Relaxed surfaces of Fe3CuN (Pm-3m)

Miller indices refer to the conventional cell with roughly a = 3.8 Å. A slab's termination, or an adsorbate's site, needn't be the most stable one. Unless it was free, the lattice is the bulk crystal's, which may come from another functional.

A (100) slab (3 Cu, 9 Fe and 3 N atoms, net moment 25.3 μB), relaxed in r2SCAN with the first 5 atoms held:
15
Lattice="3.785 0 0 0 3.785 0 0 0 23.6024" pbc="T T F"
Cu 0 0 10.855
Fe 1.892 1.892 10.855
Fe 1.892 0 12.747
Fe 0 1.892 12.747
N 1.892 1.892 12.747
Fe 1.892 1.892 7.007
Cu 0 0 7.152
Fe 1.892 0 8.922
Fe 0 1.892 8.922
N 1.892 1.892 8.989
Cu 0 0 14.605
Fe 1.892 1.892 14.664
Fe 1.892 0 16.361
Fe 0 1.892 16.361
N 1.892 1.892 16.672

A (111) slab (10 Cu, 30 Fe and 10 N atoms, net moment 84.3 μB), relaxed in r2SCAN:
50
Lattice="5.3527 0 0 0 9.2712 0 0 0 25.0662" pbc="T T F"
N 0 0.018 7.031
Fe 0 7.773 8.015
Fe 1.324 0.737 8.057
Fe 4.029 0.737 8.057
Fe 2.676 3.096 8.072
Cu 2.676 7.665 8.243
Cu 0 3.031 8.261
Fe 1.434 5.192 8.328
Fe 3.919 5.192 8.328
N 0 6.215 9.127
N 2.676 1.519 9.184
Cu 0 0.014 10.292
Fe 2.676 0.005 10.341
Fe 1.31 6.94 10.326
Fe 4.043 6.94 10.326
Fe 1.355 2.313 10.367
Fe 3.998 2.313 10.367
Cu 2.676 4.605 10.441
Fe 0 4.686 10.371
N 2.676 7.704 11.408
N 0 3.107 11.456
Fe 0 1.545 12.533
Cu 2.676 1.545 12.533
Cu 0 6.181 12.533
Fe 2.676 6.181 12.533
Fe 1.33 8.498 12.484
Fe 4.022 8.498 12.484
Fe 1.33 3.864 12.582
Fe 4.022 3.864 12.582
N 0 9.255 13.611
N 2.676 4.658 13.658
Cu 2.676 7.757 14.625
Fe 1.355 0.777 14.699
Fe 3.998 0.777 14.699
Fe 2.676 3.086 14.725
Fe 1.31 5.421 14.74
Fe 4.043 5.421 14.74
Fe 0 7.676 14.695
Cu 0 3.077 14.774
N 2.676 1.571 15.882
N 0 6.147 15.94
Fe 1.434 7.17 16.738
Fe 3.919 7.17 16.738
Cu 0 0.059 16.805
Cu 2.676 4.696 16.824
Fe 1.324 2.353 17.009
Fe 4.029 2.353 17.009
Fe 2.676 9.265 16.995
Fe 0 4.589 17.051
N 0 3.072 18.035

A (211) slab (7 Cu, 21 Fe and 7 N atoms, net moment 58.7 μB), relaxed in r2SCAN with the first 12 atoms held:
35
Lattice="5.3527 0 0 0 6.5557 0 0 0 24.9564" pbc="T T F"
Fe 1.338 2.185 10.933
Fe 4.015 2.185 10.933
N 0 1.093 11.706
Cu 0 4.37 11.706
Fe 2.676 4.37 11.706
Fe 1.338 0 12.478
Fe 4.015 0 12.478
Fe 0 2.185 13.251
Cu 2.676 2.185 13.251
N 2.676 5.463 13.251
Fe 1.338 4.37 14.023
Fe 4.015 4.37 14.023
Fe 0 4.048 7.349
Cu 2.676 4.707 7.307
Fe 1.429 0.285 8.079
Fe 3.923 0.285 8.079
Fe 2.676 2.407 8.377
N 0 5.576 8.462
Cu 0 2.188 8.741
Fe 1.308 4.432 9.397
Fe 4.045 4.432 9.397
N 2.676 3.311 10.149
Cu 2.676 0.015 10.243
Fe 0 6.521 10.165
Cu 0 0.01 14.777
Fe 2.676 0.072 14.775
N 0 3.237 14.827
Fe 1.375 2.155 15.62
Fe 3.978 2.155 15.62
Cu 2.676 4.337 16.194
Fe 0 4.215 16.444
N 2.676 1.095 16.483
Fe 1.368 6.34 16.93
Fe 3.985 6.34 16.93
N 0 5.467 17.753

A (210) slab (14 Cu, 42 Fe and 14 N atoms, net moment 117.6 μB), relaxed in r2SCAN with the first 24 atoms held:
70
Lattice="3.785 0 0 0 16.9268 0 0 0 25.9888" pbc="T T F"
Fe 1.892 2.539 11.302
Cu 0 6.771 11.302
Fe 1.892 11.002 11.302
Cu 0 15.234 11.302
Fe 0 0.846 12.148
N 1.892 0.846 12.148
Fe 1.892 5.078 12.148
Fe 0 9.31 12.148
N 1.892 9.31 12.148
Fe 1.892 13.541 12.148
Cu 0 3.385 12.994
Fe 1.892 7.617 12.994
Cu 0 11.849 12.994
Fe 1.892 16.08 12.994
Fe 1.892 1.693 13.841
Fe 0 5.924 13.841
N 1.892 5.924 13.841
Fe 1.892 10.156 13.841
Fe 0 14.388 13.841
N 1.892 14.388 13.841
Cu 0 0 14.687
Fe 1.892 4.232 14.687
Cu 0 8.463 14.687
Fe 1.892 12.695 14.687
N 1.892 10.95 7.012
Fe 0 11.208 7.148
Fe 1.892 14.649 7.308
Cu 0 13.483 8.125
Fe 1.892 1.034 8.204
Cu 0 4.992 8.21
Fe 1.892 9.461 8.159
N 1.892 7.629 8.628
N 1.892 16.099 8.57
Fe 1.892 11.925 8.654
Fe 0 16.024 8.708
Fe 1.892 3.378 8.79
Fe 0 7.581 8.804
Fe 1.892 5.967 9.521
Cu 0 1.774 9.58
Cu 0 10.17 9.634
Fe 1.892 14.435 9.669
N 1.892 12.681 10.429
Fe 1.892 16.914 10.396
Fe 0 4.237 10.549
N 1.892 4.288 10.482
Fe 1.892 8.405 10.452
Fe 0 12.663 10.547
Fe 0 2.556 15.44
Fe 0 11.01 15.41
N 1.892 2.519 15.508
Fe 1.892 6.801 15.56
N 1.892 10.976 15.561
Fe 1.892 15.264 15.581
Fe 1.892 0.787 16.332
Cu 0 5.002 16.393
Fe 1.892 9.25 16.434
Cu 0 13.488 16.365
Fe 0 7.587 17.159
Fe 1.892 3.304 17.302
Fe 1.892 11.74 17.314
Fe 0 16.129 17.282
N 1.892 7.615 17.384
N 1.892 16.04 17.425
Fe 1.892 5.75 17.746
Cu 0 10.156 17.777
Cu 0 1.817 17.85
Fe 1.892 14.178 17.861
Fe 1.892 0.641 18.691
Fe 0 12.407 18.849
N 1.892 12.662 18.975

A (100) slab (12 Cu, 36 Fe and 12 N atoms, net moment 101.5 μB), relaxed in r2SCAN:
60
Lattice="3.785 0 0 0 15.1398 0 0 0 25.4949" pbc="T T F"
Fe 1.892 14.028 6.992
Fe 1.892 1.835 7.117
Cu 0 0.29 7.267
Cu 0 3.478 7.293
N 1.892 5.696 8.844
N 1.892 9.416 8.773
N 1.892 13.146 8.766
Fe 0 13.29 8.844
Fe 1.892 3.824 8.911
Fe 0 5.571 8.996
N 1.892 1.921 9.092
Fe 0 9.416 9.067
Fe 1.892 15.128 9.083
Fe 0 1.904 9.197
Fe 1.892 7.548 9.157
Fe 1.892 11.284 9.195
Fe 1.892 5.603 10.843
Fe 1.892 9.417 10.765
Cu 0 11.347 10.848
Fe 1.892 13.245 10.767
Cu 0 3.783 10.923
Cu 0 7.503 10.858
Cu 0 15.099 10.897
Fe 1.892 1.896 10.963
Fe 1.892 7.532 12.732
Fe 0 9.43 12.704
N 1.892 9.429 12.652
Fe 1.892 11.333 12.694
Fe 0 13.219 12.723
N 1.892 13.218 12.713
Fe 0 1.86 12.791
N 1.892 1.859 12.843
Fe 1.892 3.763 12.8
Fe 0 5.649 12.772
N 1.892 5.648 12.782
Fe 1.892 15.102 12.762
Fe 1.892 9.466 14.532
Cu 0 3.777 14.647
Cu 0 7.53 14.598
Cu 0 11.353 14.572
Cu 0 15.073 14.637
Fe 1.892 1.847 14.729
Fe 1.892 5.675 14.728
Fe 1.892 13.173 14.652
Fe 1.892 3.714 16.3
Fe 0 9.474 16.298
Fe 1.892 15.118 16.338
Fe 0 1.846 16.428
Fe 1.892 7.558 16.411
N 1.892 9.491 16.403
Fe 0 13.141 16.499
Fe 1.892 11.394 16.584
N 1.892 1.846 16.721
N 1.892 5.576 16.729
Fe 0 5.72 16.651
N 1.892 13.266 16.651
Cu 0 7.86 18.228
Cu 0 11.048 18.202
Fe 1.892 9.405 18.378
Fe 1.892 6.458 18.503

A (100) slab (3 Cu, 9 Fe and 3 N atoms, net moment 22.7 μB), relaxed in RPBE with the first 7 atoms held:
15
Lattice="3.8235 0 0 0 3.8235 0 0 0 23.6986" pbc="T T F"
Fe 1.912 1.912 5.822
Cu 0 0 5.9
Fe 1.912 0 7.684
Fe 0 1.912 7.684
N 1.912 1.912 7.78
Cu 0 0 9.643
Fe 1.912 1.912 9.643
Fe 1.912 0 11.554
Fe 0 1.912 11.554
N 1.912 1.912 11.566
Cu 0 0 13.438
Fe 1.912 1.912 13.496
Fe 1.912 0 15.229
Fe 0 1.912 15.229
N 1.912 1.912 15.505

A (100) slab with H added as an adsorbate (12 Cu, 36 Fe, 1 H and 12 N atoms, net moment 90.6 μB), relaxed in RPBE with the first 32 atoms held:
61
Lattice="7.6469 0 0 0 7.6469 0 0 0 23.6986" pbc="T T F"
N 1.912 1.912 5.7
N 5.735 1.912 5.7
N 1.912 5.735 5.7
N 5.735 5.735 5.7
Fe 1.912 0 5.975
Fe 5.735 0 5.975
Fe 0 1.912 5.975
Fe 3.823 1.912 5.975
Fe 1.912 3.823 5.975
Fe 5.735 3.823 5.975
Fe 0 5.735 5.975
Fe 3.823 5.735 5.975
Fe 1.912 1.912 7.71
Fe 5.735 1.912 7.71
Fe 1.912 5.735 7.71
Fe 5.735 5.735 7.71
Cu 0 0 7.763
Cu 3.823 0 7.763
Cu 0 3.823 7.763
Cu 3.823 3.823 7.763
Fe 1.912 0 9.643
Fe 5.735 0 9.643
Fe 0 1.912 9.643
N 1.912 1.912 9.643
Fe 3.823 1.912 9.643
N 5.735 1.912 9.643
Fe 1.912 3.823 9.643
Fe 5.735 3.823 9.643
Fe 0 5.735 9.643
N 1.912 5.735 9.643
Fe 3.823 5.735 9.643
N 5.735 5.735 9.643
Cu 0 3.842 11.534
Fe 1.924 5.736 11.549
Fe 5.723 5.736 11.549
Cu 0 7.62 11.535
Cu 3.823 0.004 11.583
Fe 1.957 1.911 11.569
Fe 5.69 1.911 11.569
Cu 3.823 3.823 11.585
Fe 0 1.902 13.231
Fe 0 5.716 13.413
N 1.911 5.741 13.419
N 5.736 5.741 13.419
N 1.915 1.916 13.497
N 5.732 1.916 13.497
Fe 1.892 3.827 13.549
Fe 5.754 3.827 13.549
Fe 3.823 5.747 13.479
Fe 1.894 0.007 13.55
Fe 5.752 0.007 13.55
Fe 3.823 1.919 13.553
Cu 3.823 0.103 15.315
Fe 1.327 1.942 15.337
Fe 6.32 1.942 15.337
Cu 3.823 3.752 15.303
Cu 0 4.185 15.433
Fe 2.215 5.757 15.378
Fe 5.432 5.757 15.378
Cu 0 7.307 15.383
H 0 2.496 16.377

A (100) slab (12 Cu, 36 Fe and 12 N atoms, net moment 91.2 μB), relaxed in RPBE with the first 32 atoms held:
60
Lattice="7.6469 0 0 0 7.6469 0 0 0 23.6986" pbc="T T F"
N 1.912 1.912 5.7
N 5.735 1.912 5.7
N 1.912 5.735 5.7
N 5.735 5.735 5.7
Fe 1.912 0 5.975
Fe 5.735 0 5.975
Fe 0 1.912 5.975
Fe 3.823 1.912 5.975
Fe 1.912 3.823 5.975
Fe 5.735 3.823 5.975
Fe 0 5.735 5.975
Fe 3.823 5.735 5.975
Fe 1.912 1.912 7.71
Fe 5.735 1.912 7.71
Fe 1.912 5.735 7.71
Fe 5.735 5.735 7.71
Cu 0 0 7.763
Cu 3.823 0 7.763
Cu 0 3.823 7.763
Cu 3.823 3.823 7.763
Fe 1.912 0 9.643
Fe 5.735 0 9.643
Fe 0 1.912 9.643
N 1.912 1.912 9.643
Fe 3.823 1.912 9.643
N 5.735 1.912 9.643
Fe 1.912 3.823 9.643
Fe 5.735 3.823 9.643
Fe 0 5.735 9.643
N 1.912 5.735 9.643
Fe 3.823 5.735 9.643
N 5.735 5.735 9.643
Cu 0 3.835 11.543
Cu 0 7.635 11.541
Cu 3.823 -0.001 11.586
Fe 1.954 1.912 11.561
Fe 5.693 1.912 11.561
Cu 3.823 3.825 11.584
Fe 1.923 5.736 11.553
Fe 5.724 5.736 11.553
Fe 0 1.911 13.293
Fe 0 5.736 13.409
N 1.913 5.734 13.423
N 5.734 5.734 13.423
Fe 1.893 0.005 13.55
Fe 5.754 0.005 13.55
N 1.921 1.911 13.463
N 5.726 1.911 13.463
Fe 1.897 3.817 13.55
Fe 5.75 3.817 13.55
Fe 3.823 5.733 13.511
Fe 3.823 1.915 13.562
Cu 3.823 0.07 15.306
Cu 3.823 3.759 15.309
Fe 1.339 1.911 15.373
Fe 6.308 1.911 15.373
Cu 0 4.128 15.385
Fe 2.159 5.743 15.386
Fe 5.487 5.743 15.386
Cu 0 7.342 15.388

A (100) slab with N added as an adsorbate (12 Cu, 36 Fe and 13 N atoms, net moment 89 μB), relaxed in RPBE with the first 28 atoms held:
61
Lattice="7.6469 0 0 0 7.6469 0 0 0 23.6986" pbc="T T F"
Fe 1.912 1.912 5.822
Fe 5.735 1.912 5.822
Fe 1.912 5.735 5.822
Fe 5.735 5.735 5.822
Cu 0 0 5.9
Cu 3.823 0 5.9
Cu 0 3.823 5.9
Cu 3.823 3.823 5.9
Fe 1.912 0 7.684
Fe 5.735 0 7.684
Fe 0 1.912 7.684
Fe 3.823 1.912 7.684
Fe 1.912 3.823 7.684
Fe 5.735 3.823 7.684
Fe 0 5.735 7.684
Fe 3.823 5.735 7.684
N 1.912 1.912 7.78
N 5.735 1.912 7.78
N 1.912 5.735 7.78
N 5.735 5.735 7.78
Cu 0 0 9.643
Cu 3.823 0 9.643
Fe 1.912 1.912 9.643
Fe 5.735 1.912 9.643
Cu 0 3.823 9.643
Cu 3.823 3.823 9.643
Fe 1.912 5.735 9.643
Fe 5.735 5.735 9.643
Fe 1.921 0.002 11.53
Fe 5.726 0.002 11.53
Fe 0 1.929 11.533
Fe 0 5.723 11.533
N 1.912 1.914 11.569
Fe 3.823 1.914 11.557
N 5.734 1.914 11.569
Fe 1.917 3.825 11.558
Fe 5.73 3.825 11.558
N 1.912 5.736 11.569
Fe 3.823 5.737 11.556
N 5.734 5.736 11.569
Cu 0 0.004 13.346
Cu 3.823 0.002 13.446
Cu 0 3.826 13.448
Fe 1.896 1.897 13.497
Fe 5.751 1.897 13.497
Cu 3.823 3.829 13.453
Fe 1.893 5.757 13.498
Fe 5.754 5.757 13.498
Fe 3.823 1.855 15.184
Fe 1.852 3.829 15.192
Fe 5.795 3.829 15.192
Fe 3.823 5.802 15.192
Fe 1.773 0.006 15.383
Fe 5.874 0.006 15.383
Fe 0 1.779 15.381
Fe 0 5.883 15.383
N 1.949 1.954 15.47
N 5.697 1.954 15.47
N 1.948 5.704 15.471
N 5.699 5.704 15.471
N 0 0.007 16.062

A (100) slab with N added as an adsorbate (12 Cu, 36 Fe and 13 N atoms, net moment 87.1 μB), relaxed in RPBE with the first 32 atoms held:
61
Lattice="7.6469 0 0 0 7.6469 0 0 0 23.6986" pbc="T T F"
N 1.912 1.912 5.7
N 5.735 1.912 5.7
N 1.912 5.735 5.7
N 5.735 5.735 5.7
Fe 1.912 0 5.975
Fe 5.735 0 5.975
Fe 0 1.912 5.975
Fe 3.823 1.912 5.975
Fe 1.912 3.823 5.975
Fe 5.735 3.823 5.975
Fe 0 5.735 5.975
Fe 3.823 5.735 5.975
Fe 1.912 1.912 7.71
Fe 5.735 1.912 7.71
Fe 1.912 5.735 7.71
Fe 5.735 5.735 7.71
Cu 0 0 7.763
Cu 3.823 0 7.763
Cu 0 3.823 7.763
Cu 3.823 3.823 7.763
Fe 1.912 0 9.643
Fe 5.735 0 9.643
Fe 0 1.912 9.643
N 1.912 1.912 9.643
Fe 3.823 1.912 9.643
N 5.735 1.912 9.643
Fe 1.912 3.823 9.643
Fe 5.735 3.823 9.643
Fe 0 5.735 9.643
N 1.912 5.735 9.643
Fe 3.823 5.735 9.643
N 5.735 5.735 9.643
Cu 0 0 11.321
Cu 3.823 0 11.363
Cu 0 3.823 11.363
Fe 1.938 1.938 11.599
Fe 5.709 1.938 11.599
Cu 3.823 3.823 11.604
Fe 1.938 5.709 11.599
Fe 5.709 5.709 11.599
Fe 2.394 0 13.385
Fe 5.253 0 13.385
Fe 0 2.394 13.385
Fe 0 5.253 13.385
N 1.93 1.93 13.544
N 5.717 1.93 13.544
N 1.93 5.717 13.544
N 5.717 5.717 13.544
Cu 0 0 13.623
Fe 3.823 2.039 13.711
Fe 2.039 3.823 13.711
Fe 5.608 3.823 13.711
Fe 3.823 5.608 13.711
Fe 1.295 1.295 15.288
Fe 6.352 1.295 15.288
Fe 1.295 6.352 15.288
Fe 6.352 6.352 15.288
Cu 3.823 0 15.47
Cu 0 3.823 15.47
Cu 3.823 3.823 15.497
N 0 0 15.982
